Relaxed structures from a DFT study of MgO (Fm-3m); in tension along [111]

They can include metastable forms, forms that only their symmetry keeps from distorting, and reference structures, such as a clean host or a free molecule. Many lattices were held, and may come from another functional.

The crystal (MgO), relaxed in r2SCAN with its tensile strain held at 1% and its other strains free:
{"group": "R-3m", "cell": {"a": 2.962, "c": 7.339}, "sites": [["Mg", "3a", 0, 0, 0], ["O", "3b", 0, 0, 0.5]]}

The crystal (MgO), relaxed in r2SCAN with its tensile strain held at 2.5% and its other strains free:
{"group": "R-3m", "cell": {"a": 2.957, "c": 7.448}, "sites": [["Mg", "3a", 0, 0, 0], ["O", "3b", 0, 0, 0.5]]}

The crystal (MgO), relaxed in r2SCAN with its tensile strain held at 5% and its other strains free:
{"group": "R-3m", "cell": {"a": 2.951, "c": 7.63}, "sites": [["Mg", "3a", 0, 0, 0], ["O", "3b", 0, 0, 0.5]]}

The crystal (MgO), relaxed in r2SCAN with its tensile strain held at 7.5% and its other strains free:
{"group": "R-3m", "cell": {"a": 2.946, "c": 7.811}, "sites": [["Mg", "3a", 0, 0, 0], ["O", "3b", 0, 0, 0.5]]}

The crystal (MgO), relaxed in r2SCAN with its tensile strain held at 10% and its other strains free:
{"group": "R-3m", "cell": {"a": 2.944, "c": 7.993}, "sites": [["Mg", "3a", 0, 0, 0], ["O", "3b", 0, 0, 0.5]]}

The crystal (MgO), relaxed in r2SCAN with its tensile strain held at 12.5% and its other strains free:
{"group": "R-3m", "cell": {"a": 2.942, "c": 8.175}, "sites": [["Mg", "3a", 0, 0, 0], ["O", "3b", 0, 0, 0.5]]}

The crystal (MgO), relaxed in r2SCAN with its tensile strain held at 15% and its other strains free:
{"group": "R-3m", "cell": {"a": 2.944, "c": 8.356}, "sites": [["Mg", "3a", 0, 0, 0], ["O", "3b", 0, 0, 0.5]]}

The crystal (MgO), relaxed in r2SCAN with its tensile strain held at 17.5% and its other strains free:
{"group": "R-3m", "cell": {"a": 2.948, "c": 8.538}, "sites": [["Mg", "3a", 0, 0, 0], ["O", "3b", 0, 0, 0.5]]}

The crystal (MgO), relaxed in r2SCAN with its tensile strain held at 20% and its other strains free:
{"group": "R-3m", "cell": {"a": 2.955, "c": 8.72}, "sites": [["Mg", "3a", 0, 0, 0], ["O", "3b", 0, 0, 0.5]]}

The crystal (MgO), relaxed in r2SCAN with its tensile strain held at 22.5% and its other strains free:
{"group": "R-3m", "cell": {"a": 2.962, "c": 8.901}, "sites": [["Mg", "3a", 0, 0, 0], ["O", "3b", 0, 0, 0.5]]}

The crystal (MgO), relaxed in r2SCAN with its tensile strain held at 25% and its other strains free:
{"group": "R-3m", "cell": {"a": 2.97, "c": 9.083}, "sites": [["Mg", "3a", 0, 0, 0], ["O", "3b", 0, 0, 0.5]]}

The crystal (MgO), relaxed in r2SCAN with its tensile strain held at 27.5% and its other strains free:
{"group": "R-3m", "cell": {"a": 2.98, "c": 9.265}, "sites": [["Mg", "3a", 0, 0, 0], ["O", "3b", 0, 0, 0.5]]}

The crystal (MgO), relaxed in r2SCAN with its tensile strain held at 30% and its other strains free:
{"group": "R-3m", "cell": {"a": 2.99, "c": 9.446}, "sites": [["Mg", "3a", 0, 0, 0], ["O", "3b", 0, 0, 0.5]]}

The crystal (MgO), relaxed in r2SCAN with its tensile strain held at 32.5% and its other strains free:
{"group": "R-3m", "cell": {"a": 3.002, "c": 9.628}, "sites": [["Mg", "3a", 0, 0, 0], ["O", "3b", 0, 0, 0.5]]}

The crystal (MgO), relaxed in r2SCAN with its tensile strain held at 35% and its other strains free:
{"group": "R-3m", "cell": {"a": 3.014, "c": 9.81}, "sites": [["Mg", "3a", 0, 0, 0], ["O", "3b", 0, 0, 0.5]]}

The crystal (MgO), relaxed in r2SCAN with its tensile strain held at 37.5% and its other strains free:
{"group": "R-3m", "cell": {"a": 3.027, "c": 9.991}, "sites": [["Mg", "3a", 0, 0, 0], ["O", "3b", 0, 0, 0.5]]}

The crystal (MgO), relaxed in r2SCAN with its tensile strain held at 40% and its other strains free:
{"group": "R-3m", "cell": {"a": 3.04, "c": 10.173}, "sites": [["Mg", "3a", 0, 0, 0], ["O", "3b", 0, 0, 0.5]]}

The crystal (MgO), relaxed in r2SCAN with its tensile strain held at 45% and its other strains free:
{"group": "R-3m", "cell": {"a": 3.065, "c": 10.536}, "sites": [["Mg", "3a", 0, 0, 0], ["O", "3b", 0, 0, 0.5]]}

The crystal (MgO), relaxed in r2SCAN with its tensile strain held at 47.5% and its other strains free:
{"group": "R-3m", "cell": {"a": 3.079, "c": 10.718}, "sites": [["Mg", "3a", 0, 0, 0], ["O", "3b", 0, 0, 0.5]]}

The crystal (MgO), relaxed in r2SCAN with its tensile strain held at 50% and its other strains free:
{"group": "R-3m", "cell": {"a": 3.09, "c": 10.899}, "sites": [["Mg", "3a", 0, 0, 0], ["O", "3b", 0, 0, 0.5]]}

The crystal (MgO), relaxed in r2SCAN with its tensile strain held at 42.5% and its other strains free:
{"group": "R-3m", "cell": {"a": 3.052, "c": 10.354}, "sites": [["Mg", "3a", 0, 0, 0], ["O", "3b", 0, 0, 0.5]]}

The crystal (MgO), relaxed in PBEsol with its tensile strain held at 1% and its other strains free:
{"group": "R-3m", "cell": {"a": 2.973, "c": 7.366}, "sites": [["Mg", "3a", 0, 0, 0], ["O", "3b", 0, 0, 0.5]]}

The crystal (MgO), relaxed in PBEsol with its tensile strain held at 2.5% and its other strains free:
{"group": "R-3m", "cell": {"a": 2.967, "c": 7.475}, "sites": [["Mg", "3a", 0, 0, 0], ["O", "3b", 0, 0, 0.5]]}

The crystal (MgO), relaxed in PBEsol with its tensile strain held at 5% and its other strains free:
{"group": "R-3m", "cell": {"a": 2.96, "c": 7.658}, "sites": [["Mg", "3a", 0, 0, 0], ["O", "3b", 0, 0, 0.5]]}

The crystal (MgO), relaxed in PBEsol with its tensile strain held at 7.5% and its other strains free:
{"group": "R-3m", "cell": {"a": 2.956, "c": 7.84}, "sites": [["Mg", "3a", 0, 0, 0], ["O", "3b", 0, 0, 0.5]]}

The crystal (MgO), relaxed in PBEsol with its tensile strain held at 10% and its other strains free:
{"group": "R-3m", "cell": {"a": 2.953, "c": 8.022}, "sites": [["Mg", "3a", 0, 0, 0], ["O", "3b", 0, 0, 0.5]]}

The crystal (MgO), relaxed in PBEsol with its tensile strain held at 12.5% and its other strains free:
{"group": "R-3m", "cell": {"a": 2.951, "c": 8.205}, "sites": [["Mg", "3a", 0, 0, 0], ["O", "3b", 0, 0, 0.5]]}

The crystal (MgO), relaxed in PBEsol with its tensile strain held at 15% and its other strains free:
{"group": "R-3m", "cell": {"a": 2.952, "c": 8.387}, "sites": [["Mg", "3a", 0, 0, 0], ["O", "3b", 0, 0, 0.5]]}

The crystal (MgO), relaxed in PBEsol with its tensile strain held at 17.5% and its other strains free:
{"group": "R-3m", "cell": {"a": 2.956, "c": 8.569}, "sites": [["Mg", "3a", 0, 0, 0], ["O", "3b", 0, 0, 0.5]]}

The crystal (MgO), relaxed in PBEsol with its tensile strain held at 20% and its other strains free:
{"group": "R-3m", "cell": {"a": 2.961, "c": 8.752}, "sites": [["Mg", "3a", 0, 0, 0], ["O", "3b", 0, 0, 0.5]]}

The crystal (MgO), relaxed in PBEsol with its tensile strain held at 22.5% and its other strains free:
{"group": "R-3m", "cell": {"a": 2.969, "c": 8.934}, "sites": [["Mg", "3a", 0, 0, 0], ["O", "3b", 0, 0, 0.5]]}

The crystal (MgO), relaxed in PBEsol with its tensile strain held at 25% and its other strains free:
{"group": "R-3m", "cell": {"a": 2.977, "c": 9.116}, "sites": [["Mg", "3a", 0, 0, 0], ["O", "3b", 0, 0, 0.5]]}

The crystal (MgO), relaxed in PBEsol with its tensile strain held at 27.5% and its other strains free:
{"group": "R-3m", "cell": {"a": 2.985, "c": 9.298}, "sites": [["Mg", "3a", 0, 0, 0], ["O", "3b", 0, 0, 0.5]]}

The crystal (MgO), relaxed in PBEsol with its tensile strain held at 30% and its other strains free:
{"group": "R-3m", "cell": {"a": 2.995, "c": 9.481}, "sites": [["Mg", "3a", 0, 0, 0], ["O", "3b", 0, 0, 0.5]]}

The crystal (MgO), relaxed in PBEsol with its tensile strain held at 32.5% and its other strains free:
{"group": "R-3m", "cell": {"a": 3.005, "c": 9.663}, "sites": [["Mg", "3a", 0, 0, 0], ["O", "3b", 0, 0, 0.5]]}

The crystal (MgO), relaxed in PBEsol with its tensile strain held at 35% and its other strains free:
{"group": "R-3m", "cell": {"a": 3.016, "c": 9.845}, "sites": [["Mg", "3a", 0, 0, 0], ["O", "3b", 0, 0, 0.5]]}

The crystal (MgO), relaxed in PBEsol with its tensile strain held at 37.5% and its other strains free:
{"group": "R-3m", "cell": {"a": 3.027, "c": 10.028}, "sites": [["Mg", "3a", 0, 0, 0], ["O", "3b", 0, 0, 0.5]]}

The crystal (MgO), relaxed in PBEsol with its tensile strain held at 42.5% and its other strains free:
{"group": "R-3m", "cell": {"a": 3.051, "c": 10.392}, "sites": [["Mg", "3a", 0, 0, 0], ["O", "3b", 0, 0, 0.5]]}

The crystal (MgO), relaxed in PBEsol with its tensile strain held at 45% and its other strains free:
{"group": "R-3m", "cell": {"a": 3.06, "c": 10.575}, "sites": [["Mg", "3a", 0, 0, 0], ["O", "3b", 0, 0, 0.5]]}

The crystal (MgO), relaxed in PBEsol with its tensile strain held at 47.5% and its other strains free:
{"group": "R-3m", "cell": {"a": 3.072, "c": 10.757}, "sites": [["Mg", "3a", 0, 0, 0], ["O", "3b", 0, 0, 0.5]]}

The crystal (MgO), relaxed in PBEsol with its tensile strain held at 50% and its other strains free:
{"group": "R-3m", "cell": {"a": 3.085, "c": 10.939}, "sites": [["Mg", "3a", 0, 0, 0], ["O", "3b", 0, 0, 0.5]]}

The crystal (MgO), relaxed in PBEsol with its tensile strain held at 40% and its other strains free:
{"group": "R-3m", "cell": {"a": 3.039, "c": 10.21}, "sites": [["Mg", "3a", 0, 0, 0], ["O", "3b", 0, 0, 0.5]]}

The crystal (MgO), relaxed in RPBE with its tensile strain held at 1% and its other strains free:
{"group": "R-3m", "cell": {"a": 3.03, "c": 7.505}, "sites": [["Mg", "3a", 0, 0, 0], ["O", "3b", 0, 0, 0.5]]}

The crystal (MgO), relaxed in RPBE with its tensile strain held at 2.5% and its other strains free:
{"group": "R-3m", "cell": {"a": 3.025, "c": 7.617}, "sites": [["Mg", "3a", 0, 0, 0], ["O", "3b", 0, 0, 0.5]]}

The crystal (MgO), relaxed in RPBE with its tensile strain held at 5% and its other strains free:
{"group": "R-3m", "cell": {"a": 3.019, "c": 7.802}, "sites": [["Mg", "3a", 0, 0, 0], ["O", "3b", 0, 0, 0.5]]}

The crystal (MgO), relaxed in RPBE with its tensile strain held at 7.5% and its other strains free:
{"group": "R-3m", "cell": {"a": 3.016, "c": 7.988}, "sites": [["Mg", "3a", 0, 0, 0], ["O", "3b", 0, 0, 0.5]]}

The crystal (MgO), relaxed in RPBE with its tensile strain held at 10% and its other strains free:
{"group": "R-3m", "cell": {"a": 3.015, "c": 8.174}, "sites": [["Mg", "3a", 0, 0, 0], ["O", "3b", 0, 0, 0.5]]}

The crystal (MgO), relaxed in RPBE with its tensile strain held at 12.5% and its other strains free:
{"group": "R-3m", "cell": {"a": 3.014, "c": 8.36}, "sites": [["Mg", "3a", 0, 0, 0], ["O", "3b", 0, 0, 0.5]]}

The crystal (MgO), relaxed in RPBE with its tensile strain held at 15% and its other strains free:
{"group": "R-3m", "cell": {"a": 3.017, "c": 8.546}, "sites": [["Mg", "3a", 0, 0, 0], ["O", "3b", 0, 0, 0.5]]}

The crystal (MgO), relaxed in RPBE with its tensile strain held at 17.5% and its other strains free:
{"group": "R-3m", "cell": {"a": 3.022, "c": 8.731}, "sites": [["Mg", "3a", 0, 0, 0], ["O", "3b", 0, 0, 0.5]]}

The crystal (MgO), relaxed in RPBE with its tensile strain held at 20% and its other strains free:
{"group": "R-3m", "cell": {"a": 3.03, "c": 8.917}, "sites": [["Mg", "3a", 0, 0, 0], ["O", "3b", 0, 0, 0.5]]}

The crystal (MgO), relaxed in RPBE with its tensile strain held at 22.5% and its other strains free:
{"group": "R-3m", "cell": {"a": 3.038, "c": 9.103}, "sites": [["Mg", "3a", 0, 0, 0], ["O", "3b", 0, 0, 0.5]]}

The crystal (MgO), relaxed in RPBE with its tensile strain held at 25% and its other strains free:
{"group": "R-3m", "cell": {"a": 3.047, "c": 9.289}, "sites": [["Mg", "3a", 0, 0, 0], ["O", "3b", 0, 0, 0.5]]}

The crystal (MgO), relaxed in RPBE with its tensile strain held at 27.5% and its other strains free:
{"group": "R-3m", "cell": {"a": 3.057, "c": 9.474}, "sites": [["Mg", "3a", 0, 0, 0], ["O", "3b", 0, 0, 0.5]]}

The crystal (MgO), relaxed in RPBE with its tensile strain held at 30% and its other strains free:
{"group": "R-3m", "cell": {"a": 3.068, "c": 9.66}, "sites": [["Mg", "3a", 0, 0, 0], ["O", "3b", 0, 0, 0.5]]}

The crystal (MgO), relaxed in RPBE with its tensile strain held at 32.5% and its other strains free:
{"group": "R-3m", "cell": {"a": 3.08, "c": 9.846}, "sites": [["Mg", "3a", 0, 0, 0], ["O", "3b", 0, 0, 0.5]]}

The crystal (MgO), relaxed in RPBE with its tensile strain held at 35% and its other strains free:
{"group": "R-3m", "cell": {"a": 3.091, "c": 10.032}, "sites": [["Mg", "3a", 0, 0, 0], ["O", "3b", 0, 0, 0.5]]}

The crystal (MgO), relaxed in RPBE with its tensile strain held at 37.5% and its other strains free:
{"group": "R-3m", "cell": {"a": 3.103, "c": 10.217}, "sites": [["Mg", "3a", 0, 0, 0], ["O", "3b", 0, 0, 0.5]]}

The crystal (MgO), relaxed in RPBE with its tensile strain held at 42.5% and its other strains free:
{"group": "R-3m", "cell": {"a": 3.128, "c": 10.589}, "sites": [["Mg", "3a", 0, 0, 0], ["O", "3b", 0, 0, 0.5]]}

The crystal (MgO), relaxed in RPBE with its tensile strain held at 45% and its other strains free:
{"group": "R-3m", "cell": {"a": 3.139, "c": 10.775}, "sites": [["Mg", "3a", 0, 0, 0], ["O", "3b", 0, 0, 0.5]]}

The crystal (MgO), relaxed in RPBE with its tensile strain held at 47.5% and its other strains free:
{"group": "R-3m", "cell": {"a": 3.152, "c": 10.961}, "sites": [["Mg", "3a", 0, 0, 0], ["O", "3b", 0, 0, 0.5]]}

The crystal (MgO), relaxed in RPBE with its tensile strain held at 50% and its other strains free:
{"group": "R-3m", "cell": {"a": 3.165, "c": 11.146}, "sites": [["Mg", "3a", 0, 0, 0], ["O", "3b", 0, 0, 0.5]]}

The crystal (MgO), relaxed in RPBE with its tensile strain held at 40% and its other strains free:
{"group": "R-3m", "cell": {"a": 3.115, "c": 10.403}, "sites": [["Mg", "3a", 0, 0, 0], ["O", "3b", 0, 0, 0.5]]}
